Relaxed structures from a DFT study of V on Si's site at the quadruple Shockley stacking fault (4,4) on (0001) in SiC (P63mc); 4H polytype

They can include metastable forms, forms that only their symmetry keeps from distorting, and reference structures, such as a clean host or a free molecule. Many lattices were held, and may come from another functional. Learned potentials proposed many of the starting structures, and made any amorphous part.

A periodic cell with the fault and a point defect at one site (144 C, 143 Si and 1 V atoms, charge +1), relaxed in r2SCAN:
288
Lattice="9.2277 -5.3276 0 0 10.6552 0 0 0 30.1986" pbc="T T T"
Si 4.614 -2.664 0.012
Si 7.69 -2.664 0.012
Si 0 -0.001 0.012
Si 3.076 -0.001 0.012
Si 6.152 -0.001 0.012
Si 1.538 2.663 0.012
Si 4.614 2.663 0.012
Si 7.69 2.663 0.012
Si 0 5.327 0.012
Si 3.076 5.327 0.012
Si 6.152 5.327 0.012
Si 1.538 7.991 0.012
C 4.614 -2.665 1.901
C 7.69 -2.665 1.901
C 0.001 -0.001 1.901
C 3.076 -0.001 1.901
C 6.152 -0.001 1.901
C 1.538 2.663 1.901
C 4.614 2.663 1.901
C 7.69 2.663 1.901
C 0.001 5.327 1.901
C 3.076 5.327 1.901
C 6.152 5.327 1.901
C 1.538 7.991 1.901
Si 6.152 -3.553 2.527
Si 1.539 -0.889 2.527
Si 4.614 -0.889 2.527
Si 7.69 -0.889 2.527
Si 0.001 1.775 2.527
Si 3.076 1.775 2.527
Si 6.152 1.775 2.527
Si 1.539 4.439 2.527
Si 4.614 4.439 2.527
Si 7.69 4.439 2.527
Si 0.001 7.103 2.527
Si 3.076 7.103 2.527
C 6.152 -3.553 4.412
C 1.539 -0.889 4.412
C 4.615 -0.889 4.411
C 7.69 -0.889 4.411
C 0.001 1.775 4.412
C 3.076 1.775 4.412
C 6.152 1.775 4.411
C 1.539 4.439 4.412
C 4.614 4.439 4.411
C 7.69 4.439 4.412
C 0.001 7.102 4.412
C 3.077 7.102 4.411
Si 7.69 -4.441 5.042
Si 3.077 -1.777 5.042
Si 6.153 -1.777 5.042
Si 1.539 0.887 5.042
Si 4.615 0.887 5.042
Si 7.69 0.887 5.042
Si 0.001 3.551 5.042
Si 3.077 3.551 5.042
Si 6.152 3.551 5.042
Si 1.539 6.215 5.042
Si 4.615 6.214 5.042
Si 0.001 8.878 5.042
C 7.69 -4.441 6.935
C 3.077 -1.777 6.935
C 6.153 -1.777 6.935
C 1.539 0.887 6.935
C 4.614 0.887 6.935
C 7.69 0.887 6.935
C 0.001 3.551 6.935
C 3.076 3.55 6.935
C 6.152 3.55 6.935
C 1.539 6.214 6.935
C 4.615 6.214 6.935
C 0.001 8.878 6.935
Si 6.152 -3.553 7.557
Si 1.539 -0.889 7.557
Si 4.615 -0.889 7.557
Si 7.69 -0.889 7.557
Si 0.001 1.775 7.557
Si 3.076 1.775 7.557
Si 6.152 1.775 7.557
Si 1.539 4.439 7.557
Si 4.614 4.438 7.557
Si 7.69 4.438 7.557
Si 0.001 7.102 7.557
Si 3.077 7.102 7.557
C 6.153 -3.553 9.446
C 1.539 -0.889 9.446
C 4.615 -0.889 9.446
C 7.691 -0.889 9.446
C 0.001 1.775 9.446
C 3.077 1.775 9.446
C 6.152 1.775 9.446
C 1.539 4.439 9.446
C 4.614 4.438 9.446
C 7.69 4.439 9.446
C 0.001 7.103 9.446
C 3.077 7.102 9.446
Si 4.615 -2.665 10.068
Si 7.69 -2.665 10.068
Si 0.001 -0.001 10.068
Si 3.077 -0.001 10.068
Si 6.153 -0.001 10.068
Si 1.539 2.663 10.068
Si 4.614 2.663 10.068
Si 7.69 2.663 10.068
Si 0.001 5.327 10.068
Si 3.077 5.326 10.068
Si 6.152 5.326 10.068
Si 1.539 7.99 10.068
C 4.615 -2.665 11.96
C 7.691 -2.665 11.96
C 0.001 -0.001 11.96
C 3.077 -0.001 11.96
C 6.153 -0.001 11.961
C 1.539 2.663 11.96
C 4.614 2.663 11.96
C 7.69 2.663 11.96
C 0.001 5.327 11.961
C 3.077 5.327 11.961
C 6.152 5.326 11.96
C 1.539 7.99 11.96
Si 7.69 -4.441 12.578
Si 3.078 -1.777 12.579
Si 6.153 -1.777 12.58
Si 1.539 0.887 12.578
Si 4.615 0.887 12.58
Si 7.69 0.887 12.58
Si 0.001 3.552 12.579
Si 3.077 3.551 12.58
Si 6.152 3.55 12.579
Si 1.539 6.215 12.58
Si 4.615 6.214 12.58
Si 0.001 8.878 12.578
C 7.69 -4.44 14.472
C 3.078 -1.777 14.473
C 6.153 -1.776 14.474
C 1.539 0.887 14.472
C 4.615 0.887 14.474
C 7.69 0.887 14.474
C 0 3.552 14.473
C 3.076 3.551 14.474
C 6.151 3.55 14.473
C 1.539 6.215 14.474
C 4.614 6.214 14.474
C 0.001 8.878 14.472
Si 6.151 -3.552 15.094
Si 1.541 -0.89 15.091
Si 4.615 -0.889 15.098
Si 7.69 -0.888 15.098
Si 0.001 1.778 15.091
Si 3.078 1.776 15.094
Si 6.152 1.775 15.098
Si 1.539 4.439 15.098
Si 4.614 4.439 15.098
Si 7.688 4.438 15.091
Si 0 7.101 15.094
Si 3.077 7.102 15.098
C 6.151 -3.551 16.996
C 1.541 -0.89 16.993
C 4.615 -0.889 16.998
C 7.69 -0.887 16.998
C 0 1.778 16.993
C 3.078 1.776 16.996
C 6.151 1.775 16.998
C 1.538 4.44 16.998
C 4.613 4.438 16.998
C 7.688 4.438 16.993
C 0 7.102 16.996
C 3.077 7.103 16.998
Si 7.691 -4.441 17.589
Si 3.081 -1.779 17.616
Si 6.154 -1.775 17.618
Si 1.537 0.887 17.589
Si 4.615 0.885 17.618
Si 7.688 0.888 17.618
Si 6.148 3.549 17.616
Si 0 3.556 17.616
Si 3.075 3.553 17.618
Si 1.54 6.215 17.618
Si 4.614 6.213 17.618
Si 0 8.88 17.589
C 7.66 -4.423 19.498
C 3.081 -1.779 19.509
C 6.152 -1.775 19.51
C 1.568 0.905 19.498
C 4.615 0.887 19.51
C 7.689 0.887 19.51
C 6.147 3.549 19.509
C 0 3.557 19.509
C 3.076 3.553 19.51
C 1.54 6.215 19.51
C 4.613 6.214 19.51
C 0 8.845 19.498
Si 4.62 -2.667 20.143
V 0 0 20.137
Si 6.152 0 20.144
Si 4.608 2.66 20.143
Si 0 5.334 20.143
Si 3.076 5.327 20.144
Si 7.693 -2.638 20.15
Si 3.097 -0.015 20.15
Si 1.536 2.689 20.151
Si 7.666 2.653 20.15
Si 6.131 5.312 20.15
Si 1.562 7.98 20.15
C 4.615 -2.665 22.027
C 7.688 -2.66 22.029
C 3.08 -0.001 22.029
C 6.152 0 22.027
C 1.54 2.667 22.029
C 4.613 2.663 22.027
C 7.687 2.661 22.029
C 0 5.329 22.027
C 3.076 5.327 22.027
C 6.148 5.327 22.029
C 1.54 7.988 22.029
C 0 0 22.06
Si 6.15 -3.551 22.663
Si 1.562 -0.902 22.666
Si 4.62 -0.891 22.663
Si 7.689 -0.881 22.663
Si 0 1.803 22.666
Si 3.078 1.777 22.662
Si 6.147 1.772 22.663
Si 1.539 4.446 22.663
Si 4.608 4.437 22.663
Si 7.667 4.426 22.666
Si 0 7.101 22.662
Si 3.081 7.1 22.663
C 6.152 -3.552 24.541
C 1.539 -0.888 24.542
C 4.615 -0.888 24.542
C 7.69 -0.887 24.542
C 0 1.777 24.542
C 3.076 1.776 24.541
C 6.151 1.775 24.542
C 1.538 4.441 24.542
C 4.613 4.439 24.542
C 7.689 4.439 24.542
C 0 7.104 24.541
C 3.077 7.103 24.542
Si 7.688 -4.439 25.18
Si 3.08 -1.778 25.181
Si 6.153 -1.776 25.18
Si 1.54 0.889 25.179
Si 4.614 0.887 25.18
Si 7.689 0.888 25.18
Si 6.148 3.549 25.181
Si 0 3.556 25.181
Si 3.075 3.552 25.18
Si 1.539 6.216 25.18
Si 4.614 6.215 25.18
Si 0 8.877 25.18
C 7.69 -4.44 27.064
C 3.076 -1.776 27.065
C 6.152 -1.776 27.066
C 1.538 0.887 27.064
C 4.614 0.887 27.066
C 7.69 0.888 27.066
C 0 3.551 27.066
C 3.076 3.551 27.066
C 6.152 3.551 27.065
C 1.538 6.216 27.066
C 4.614 6.215 27.066
C 0 8.879 27.064
Si 6.152 -3.552 27.695
Si 1.538 -0.888 27.695
Si 4.614 -0.888 27.696
Si 7.69 -0.888 27.696
Si 0 1.776 27.695
Si 3.076 1.775 27.696
Si 6.152 1.775 27.696
Si 1.538 4.44 27.696
Si 4.614 4.439 27.696
Si 7.69 4.439 27.695
Si 0 7.103 27.695
Si 3.076 7.103 27.696
C 6.152 -3.552 29.576
C 1.538 -0.888 29.576
C 4.614 -0.888 29.576
C 7.69 -0.888 29.576
C 0 1.775 29.576
C 3.076 1.775 29.576
C 6.152 1.775 29.576
C 1.538 4.439 29.576
C 4.614 4.439 29.576
C 7.69 4.439 29.576
C 0 7.103 29.576
C 3.076 7.103 29.576

A periodic cell with the fault and a point defect at one site (144 C, 143 Si and 1 V atoms, charge +1), relaxed in r2SCAN:
288
Lattice="9.2277 -5.3276 0 0 10.6552 0 0 0 30.1986" pbc="T T T"
Si 7.687 -2.663 0.002
Si 6.155 -0.002 0.001
Si 9.226 0.002 0.002
Si 7.692 2.664 0.002
Si 3.076 5.331 0.001
Si 6.153 5.329 0.002
Si 9.225 5.326 0.001
Si 1.537 7.989 0.002
Si 4.615 7.989 0.002
C 7.687 -2.664 1.899
C 3.076 -0.05 1.885
C 6.157 -0.003 1.898
C 9.226 0.003 1.899
C 1.495 2.689 1.885
C 4.657 2.688 1.885
C 7.693 2.663 1.899
C 3.076 5.333 1.898
C 6.154 5.331 1.899
C 9.223 5.325 1.898
C 1.536 7.988 1.899
C 4.616 7.988 1.899
Si 6.152 -3.552 2.531
Si 9.204 -3.566 2.537
Si 4.638 -0.903 2.537
Si 7.695 -0.891 2.53
V 3.076 1.776 2.487
Si 6.177 1.762 2.537
Si 7.685 4.437 2.529
Si 1.538 4.468 2.537
Si 4.614 4.467 2.537
Si 0 7.103 2.531
Si 3.076 7.109 2.53
Si 1.514 9.753 2.537
C 6.152 -3.552 4.413
C 9.224 -3.552 4.413
C 4.617 -0.893 4.413
C 7.691 -0.889 4.412
C 3.076 1.775 4.416
C 6.157 1.775 4.413
C 1.536 4.443 4.413
C 4.616 4.443 4.413
C 7.689 4.439 4.412
C 0 7.103 4.413
C 3.076 7.104 4.412
C 1.536 9.763 4.413
Si 1.517 0.875 5.049
Si 4.636 0.875 5.049
Si 3.076 3.576 5.049
Si 6.157 -1.78 5.054
Si 9.226 -1.775 5.052
Si 7.696 0.885 5.054
Si 9.223 3.547 5.054
Si 6.155 3.553 5.052
Si 1.538 6.221 5.054
Si 4.615 6.221 5.054
Si 7.684 6.212 5.054
Si 3.076 8.876 5.052
C 3.076 -1.777 6.936
C 6.153 -1.777 6.938
C 1.538 0.887 6.933
C 4.614 0.887 6.933
C 7.691 0.887 6.938
C 0 3.551 6.936
C 3.076 3.551 6.933
C 6.152 3.551 6.937
C 1.538 6.216 6.938
C 4.614 6.216 6.938
C 7.689 6.215 6.938
C 0 8.878 6.938
Si 6.152 -3.552 7.571
Si 9.226 -3.551 7.569
Si 4.614 -0.891 7.569
Si 7.69 -0.888 7.571
Si 3.076 1.775 7.566
Si 6.154 1.776 7.569
Si 1.536 4.44 7.569
Si 4.616 4.44 7.569
Si 7.69 4.439 7.571
Si 0 7.103 7.571
Si 3.076 7.103 7.571
Si 1.538 9.764 7.569
C 1.538 -0.888 9.448
C 4.614 -0.888 9.448
C 7.69 -0.889 9.45
C 0.001 1.775 9.448
C 3.076 1.775 9.446
C 6.151 1.775 9.448
C 1.539 4.439 9.448
C 4.613 4.439 9.448
C 7.69 4.439 9.45
C 3.076 7.104 9.45
C 6.152 -3.552 9.45
C 0 7.103 9.45
Si 4.614 -2.664 10.082
Si 7.69 -2.664 10.082
Si 0 -0.001 10.081
Si 3.076 0 10.081
Si 6.152 -0.001 10.081
Si 1.538 2.663 10.081
Si 4.614 2.663 10.081
Si 7.69 2.663 10.082
Si 0 5.327 10.082
Si 3.076 5.327 10.081
Si 6.152 5.327 10.082
Si 1.538 7.991 10.082
C 4.614 -2.664 11.963
C 7.69 -2.665 11.963
C 0 0 11.963
C 3.076 0 11.963
C 6.152 -0.001 11.963
C 1.538 2.663 11.962
C 4.614 2.663 11.962
C 7.69 2.663 11.963
C 0 5.327 11.963
C 3.076 5.327 11.963
C 6.152 5.327 11.963
C 1.538 7.991 11.963
Si 7.69 -4.44 12.593
Si 3.076 -1.776 12.593
Si 6.152 -1.776 12.593
Si 1.538 0.888 12.593
Si 4.614 0.887 12.593
Si 7.69 0.887 12.593
Si 0 3.551 12.593
Si 3.076 3.551 12.593
Si 6.152 3.551 12.593
Si 1.538 6.215 12.593
Si 4.614 6.215 12.593
Si 0 8.879 12.593
C 7.69 -4.44 14.476
C 3.076 -1.776 14.476
C 6.152 -1.776 14.476
C 1.538 0.888 14.476
C 4.614 0.888 14.476
C 7.69 0.887 14.476
C 0 3.551 14.476
C 3.076 3.551 14.476
C 6.152 3.551 14.476
C 1.538 6.215 14.476
C 4.614 6.215 14.476
C 0 8.879 14.476
Si 6.152 -3.552 15.109
Si 1.538 -0.888 15.109
Si 4.614 -0.888 15.109
Si 7.69 -0.888 15.109
Si 0 1.775 15.109
Si 3.076 1.776 15.109
Si 6.152 1.776 15.109
Si 1.538 4.439 15.109
Si 4.614 4.439 15.109
Si 7.69 4.439 15.109
Si 0 7.103 15.109
Si 3.076 7.103 15.109
C 6.152 -3.552 17
C 1.538 -0.888 17
C 4.614 -0.888 17
C 7.689 -0.888 17
C 0 1.776 17
C 3.076 1.776 17
C 6.152 1.776 17
C 1.538 4.439 17
C 4.614 4.439 17
C 7.69 4.439 17
C 0 7.103 17
C 3.076 7.103 17
Si 7.689 -4.44 17.624
Si 3.076 -1.776 17.624
Si 6.152 -1.776 17.624
Si 1.538 0.888 17.624
Si 4.614 0.888 17.624
Si 7.69 0.888 17.624
Si 0 3.552 17.624
Si 3.076 3.552 17.624
Si 6.152 3.552 17.624
Si 1.538 6.215 17.624
Si 4.614 6.215 17.624
Si 0 8.879 17.624
C 7.689 -4.44 19.512
C 3.075 -1.776 19.512
C 6.152 -1.776 19.512
C 1.537 0.888 19.512
C 4.614 0.888 19.512
C 7.689 0.888 19.512
C 0 3.552 19.512
C 3.076 3.552 19.512
C 6.151 3.552 19.512
C 1.538 6.216 19.512
C 4.614 6.216 19.512
C -0.001 8.879 19.512
Si 4.614 -2.664 20.136
Si 7.689 -2.664 20.136
Si 0 0 20.136
Si 3.076 0 20.136
Si 6.151 0 20.136
Si 1.538 2.664 20.136
Si 4.613 2.664 20.136
Si 7.689 2.664 20.136
Si 0 5.328 20.136
Si 3.076 5.328 20.136
Si 6.151 5.328 20.136
Si 1.538 7.992 20.136
C 4.613 -2.664 22.026
C 7.689 -2.664 22.026
C -0.001 0 22.026
C 3.075 0 22.026
C 6.151 0 22.026
C 1.537 2.664 22.026
C 4.613 2.664 22.026
C 7.689 2.664 22.026
C 0 5.328 22.026
C 3.075 5.328 22.026
C 6.151 5.328 22.026
C 1.537 7.992 22.026
Si 6.151 -3.551 22.647
Si 1.537 -0.888 22.647
Si 4.613 -0.888 22.647
Si 7.689 -0.888 22.647
Si -0.001 1.776 22.647
Si 3.075 1.776 22.647
Si 6.151 1.776 22.647
Si 1.538 4.44 22.647
Si 4.613 4.44 22.647
Si 7.689 4.44 22.647
Si -0.001 7.104 22.647
Si 3.075 7.104 22.647
C 6.151 -3.551 24.539
C 1.537 -0.888 24.539
C 4.613 -0.888 24.539
C 7.689 -0.888 24.539
C -0.001 1.776 24.539
C 3.075 1.776 24.539
C 6.151 1.776 24.539
C 1.537 4.44 24.539
C 4.613 4.44 24.539
C 7.689 4.44 24.539
C -0.001 7.104 24.539
C 3.075 7.104 24.539
Si 7.689 -4.44 25.163
Si 3.075 -1.776 25.163
Si 6.151 -1.776 25.163
Si 1.537 0.888 25.162
Si 4.614 0.888 25.162
Si 7.689 0.888 25.163
Si -0.001 3.552 25.163
Si 3.075 3.552 25.163
Si 6.151 3.552 25.163
Si 1.537 6.216 25.163
Si 4.613 6.216 25.163
Si -0.001 8.879 25.163
C 7.689 -4.44 27.062
C 3.076 -1.776 27.062
C 6.152 -1.776 27.062
C 1.537 0.888 27.063
C 4.614 0.888 27.063
C 7.69 0.888 27.062
C 0 3.552 27.062
C 3.076 3.552 27.063
C 6.151 3.552 27.062
C 1.538 6.216 27.062
C 4.614 6.216 27.062
C -0.001 8.879 27.062
Si 6.152 -3.552 27.68
Si 9.226 -3.552 27.676
Si 4.614 -0.889 27.676
Si 7.69 -0.888 27.68
Si 3.076 1.776 27.672
Si 6.153 1.776 27.676
Si 1.537 4.441 27.676
Si 4.614 4.441 27.676
Si 7.689 4.44 27.68
Si 0 7.104 27.68
Si 3.076 7.104 27.68
Si 1.537 9.766 27.676
C 6.152 -3.552 29.573
C 9.225 -3.553 29.573
C 4.616 -0.889 29.573
C 7.69 -0.888 29.573
C 3.076 1.776 29.579
C 6.154 1.774 29.573
C 1.538 4.442 29.573
C 4.614 4.442 29.573
C 7.689 4.439 29.573
C 0 7.104 29.573
C 3.076 7.104 29.573
C 1.536 9.766 29.573
Si 3.076 -0.01 30.178
Si 1.529 2.669 30.177
Si 4.623 2.669 30.177

A periodic cell with the fault and a point defect at one site (144 C, 143 Si and 1 V atoms, charge +1), relaxed in r2SCAN:
288
Lattice="9.2277 -5.3276 0 0 10.6552 0 0 0 30.1986" pbc="T T T"
Si 4.609 -2.66 0.011
Si 7.668 -2.651 0.018
V 0.001 0.001 0.01
Si 3.098 0.014 0.018
Si 6.152 0.001 0.012
Si 7.691 2.639 0.018
Si 1.561 2.676 0.018
Si 4.62 2.668 0.011
Si 0.001 5.322 0.012
Si 3.076 5.329 0.012
Si 6.131 5.342 0.018
Si 1.538 7.967 0.018
C 4.614 -2.663 1.901
C 7.687 -2.659 1.903
C 0 0 1.92
C 3.082 0.001 1.903
C 6.152 0 1.901
C 1.542 2.669 1.903
C 4.615 2.664 1.901
C 7.688 2.659 1.903
C 0 5.328 1.901
C 3.076 5.328 1.901
C 6.147 5.329 1.903
C 1.54 7.987 1.903
Si 6.149 -3.549 2.537
Si 1.566 -0.903 2.535
Si 4.62 -0.89 2.536
Si 7.689 -0.881 2.536
Si 0.001 1.808 2.535
Si 3.08 1.779 2.537
Si 6.147 1.772 2.536
Si 1.539 4.447 2.536
Si 4.608 4.438 2.536
Si 7.663 4.425 2.535
Si 0 7.1 2.537
Si 3.081 7.1 2.536
C 6.152 -3.551 4.414
C 1.538 -0.888 4.411
C 4.615 -0.888 4.414
C 7.69 -0.887 4.414
C 0 1.776 4.41
C 3.077 1.776 4.414
C 6.151 1.776 4.414
C 1.538 4.441 4.414
C 4.613 4.44 4.414
C 7.69 4.44 4.41
C 0 7.103 4.414
C 3.077 7.103 4.414
Si 7.688 -4.438 5.05
Si 3.08 -1.778 5.053
Si 6.153 -1.775 5.053
Si 1.54 0.889 5.051
Si 4.614 0.888 5.053
Si 7.689 0.889 5.053
Si 6.148 3.55 5.052
Si 0 3.556 5.052
Si 3.076 3.553 5.053
Si 1.539 6.216 5.053
Si 4.614 6.215 5.053
Si 0 8.877 5.051
C 7.69 -4.44 6.935
C 3.076 -1.776 6.937
C 6.152 -1.776 6.938
C 1.538 0.888 6.936
C 4.614 0.888 6.938
C 7.69 0.888 6.938
C 0 3.551 6.937
C 3.076 3.552 6.938
C 6.153 3.552 6.937
C 1.538 6.216 6.938
C 4.614 6.216 6.938
C 0 8.88 6.936
Si 6.152 -3.552 7.568
Si 1.538 -0.888 7.568
Si 4.614 -0.888 7.569
Si 7.69 -0.888 7.569
Si 0 1.776 7.568
Si 3.076 1.776 7.568
Si 6.152 1.776 7.569
Si 1.538 4.44 7.569
Si 4.614 4.44 7.569
Si 7.69 4.44 7.568
Si 0 7.103 7.568
Si 3.076 7.103 7.569
C 6.152 -3.552 9.449
C 1.538 -0.888 9.449
C 4.614 -0.888 9.45
C 7.69 -0.888 9.45
C 0 1.776 9.449
C 3.076 1.775 9.449
C 6.152 1.776 9.449
C 1.538 4.439 9.449
C 4.614 4.439 9.449
C 7.69 4.44 9.449
C 0 7.104 9.449
C 3.076 7.104 9.45
Si 4.614 -2.664 10.08
Si 7.69 -2.664 10.08
Si 0 0 10.08
Si 3.076 0 10.08
Si 6.152 0 10.08
Si 1.538 2.664 10.08
Si 4.614 2.664 10.08
Si 7.69 2.664 10.08
Si 0 5.328 10.08
Si 3.076 5.327 10.08
Si 6.152 5.327 10.08
Si 1.538 7.992 10.08
C 4.614 -2.664 11.963
C 7.69 -2.664 11.963
C 0 0 11.963
C 3.076 0 11.963
C 6.152 0 11.963
C 1.538 2.664 11.963
C 4.614 2.664 11.963
C 7.69 2.664 11.963
C 0 5.328 11.963
C 3.076 5.327 11.963
C 6.152 5.327 11.963
C 1.538 7.991 11.963
Si 7.69 -4.44 12.591
Si 3.076 -1.776 12.591
Si 6.152 -1.776 12.591
Si 1.538 0.888 12.591
Si 4.614 0.888 12.591
Si 7.69 0.888 12.591
Si 0 3.552 12.591
Si 3.076 3.551 12.591
Si 6.152 3.552 12.591
Si 1.538 6.215 12.591
Si 4.614 6.215 12.591
Si 0 8.879 12.591
C 7.69 -4.44 14.476
C 3.076 -1.776 14.476
C 6.152 -1.776 14.476
C 1.538 0.888 14.476
C 4.614 0.888 14.476
C 7.69 0.888 14.476
C 0 3.552 14.476
C 3.076 3.552 14.476
C 6.152 3.552 14.476
C 1.538 6.215 14.476
C 4.614 6.215 14.476
C 0 8.879 14.476
Si 6.152 -3.552 15.107
Si 1.538 -0.888 15.107
Si 4.614 -0.888 15.107
Si 7.69 -0.888 15.106
Si 0 1.776 15.107
Si 3.076 1.776 15.106
Si 6.152 1.776 15.107
Si 1.538 4.439 15.107
Si 4.614 4.439 15.107
Si 7.69 4.44 15.106
Si 0 7.103 15.107
Si 3.076 7.103 15.107
C 6.152 -3.552 16.999
C 1.538 -0.888 16.999
C 4.614 -0.888 16.999
C 7.69 -0.888 16.999
C 0 1.776 16.999
C 3.076 1.776 16.999
C 6.152 1.776 16.999
C 1.538 4.44 16.999
C 4.614 4.44 16.999
C 7.69 4.44 16.999
C 0 7.104 16.999
C 3.076 7.104 16.999
Si 7.69 -4.44 17.621
Si 3.076 -1.776 17.621
Si 6.152 -1.776 17.621
Si 1.538 0.888 17.621
Si 4.614 0.888 17.621
Si 7.69 0.888 17.621
Si 0 3.552 17.621
Si 3.076 3.552 17.621
Si 6.152 3.552 17.621
Si 1.538 6.216 17.621
Si 4.614 6.216 17.621
Si 0 8.88 17.621
C 7.69 -4.439 19.51
C 3.077 -1.775 19.511
C 6.152 -1.775 19.511
C 1.539 0.889 19.51
C 4.614 0.889 19.511
C 7.69 0.889 19.511
C 0 3.552 19.511
C 3.076 3.553 19.511
C 6.152 3.553 19.51
C 1.538 6.216 19.511
C 4.614 6.216 19.511
C 0.001 8.88 19.51
Si 4.614 -2.663 20.133
Si 7.69 -2.663 20.132
Si 0.001 0.001 20.132
Si 3.077 0.001 20.133
Si 6.152 0.001 20.133
Si 1.539 2.665 20.133
Si 4.614 2.665 20.132
Si 7.69 2.665 20.132
Si 0.001 5.328 20.133
Si 3.076 5.328 20.133
Si 6.152 5.329 20.132
Si 1.539 7.992 20.132
C 4.614 -2.662 22.025
C 7.69 -2.663 22.024
C 0.001 0.001 22.024
C 3.077 0.001 22.025
C 6.152 0.001 22.025
C 1.539 2.665 22.025
C 4.615 2.665 22.024
C 7.69 2.665 22.024
C 0.001 5.328 22.025
C 3.076 5.329 22.025
C 6.152 5.329 22.024
C 1.538 7.992 22.024
Si 6.152 -3.55 22.644
Si 1.539 -0.887 22.642
Si 4.615 -0.887 22.644
Si 7.69 -0.887 22.644
Si 0 1.777 22.642
Si 3.077 1.777 22.643
Si 6.152 1.777 22.644
Si 1.539 4.441 22.644
Si 4.614 4.441 22.644
Si 7.69 4.441 22.642
Si 0.001 7.104 22.643
Si 3.076 7.105 22.644
C 6.151 -3.55 24.537
C 1.539 -0.887 24.537
C 4.615 -0.886 24.538
C 7.69 -0.887 24.538
C 0.001 1.777 24.537
C 3.078 1.778 24.537
C 6.153 1.777 24.538
C 1.539 4.441 24.538
C 4.614 4.441 24.538
C 7.69 4.441 24.537
C 0.001 7.104 24.537
C 3.076 7.104 24.538
Si 7.688 -4.437 25.155
Si 3.078 -1.775 25.158
Si 6.152 -1.774 25.162
Si 1.541 0.89 25.155
Si 4.615 0.889 25.162
Si 7.69 0.889 25.162
Si 0 3.554 25.158
Si 3.077 3.553 25.162
Si 6.151 3.553 25.158
Si 1.539 6.216 25.162
Si 4.614 6.217 25.162
Si 0.001 8.878 25.155
C 7.688 -4.437 27.057
C 3.078 -1.776 27.06
C 6.152 -1.775 27.062
C 1.541 0.89 27.057
C 4.615 0.89 27.062
C 7.691 0.888 27.062
C 0.001 3.554 27.06
C 3.077 3.553 27.062
C 6.151 3.552 27.06
C 1.538 6.216 27.062
C 4.614 6.217 27.062
C 0.001 8.878 27.057
Si 6.148 -3.548 27.68
Si 1.537 -0.886 27.654
Si 4.615 -0.885 27.681
Si 7.688 -0.887 27.681
Si 0.001 1.776 27.654
Si 3.081 1.779 27.68
Si 6.153 1.775 27.681
Si 1.541 4.441 27.681
Si 4.613 4.443 27.681
Si 7.692 4.441 27.654
Si 0.001 7.1 27.68
Si 3.076 7.103 27.681
C 6.148 -3.548 29.573
C 1.57 -0.905 29.563
C 4.616 -0.887 29.572
C 7.689 -0.886 29.572
C 0.001 1.813 29.562
C 3.081 1.779 29.573
C 6.152 1.775 29.572
C 1.54 4.441 29.572
C 4.613 4.441 29.572
C 7.659 4.423 29.563
C 0.001 7.099 29.573
C 3.077 7.103 29.572
